Relaxed crystal structures

NaPrF4 (P1), relaxed in r2SCAN+rVV10:
{"group": "P1", "cell": {"a": 6.078, "b": 7.117, "c": 7.127, "alpha": 63.32, "beta": 64.82, "gamma": 64.82}, "sites": [["Na", "1a", 0, 0, 0], ["Na", "1a", 0.0052, 0.4773, 0.4852], ["Na", "1a", 0.6681, 0.4261, 0.2241], ["Pr", "1a", 0.3347, 0.4955, 0.8218], ["Pr", "1a", 0.3408, -0.0042, 0.3143], ["Pr", "1a", 0.6732, 0.9187, 0.7248], ["F", "1a", 0.0883, 0.2397, 0.0626], ["F", "1a", 0.0936, 0.7294, 0.5479], ["F", "1a", 0.3081, 0.8852, 0.7023], ["F", "1a", 0.3208, 0.3788, 0.2019], ["F", "1a", 0.3712, 0.2768, 0.6295], ["F", "1a", 0.3801, 0.8137, 0.0866], ["F", "1a", 0.5994, 0.6203, 0.4458], ["F", "1a", 0.6168, 0.1264, 0.9416], ["F", "1a", 0.7087, 0.5366, 0.817], ["F", "1a", 0.7114, 0.0044, 0.3447], ["F", "1a", 0.9252, 0.707, 0.981], ["F", "1a", 0.9301, 0.1687, 0.5137]]}

TlAlF4 (P4/mbm), relaxed in r2SCAN+rVV10:
{"group": "P4/mbm", "cell": {"a": 5.062, "c": 6.294}, "sites": [["Tl", "2c", 0, 0.5, 0.5], ["Al", "2a", 0, 0, 0], ["F", "4e", 0, 0, 0.281], ["F", "4g", 0.2, 0.7, 0]]}
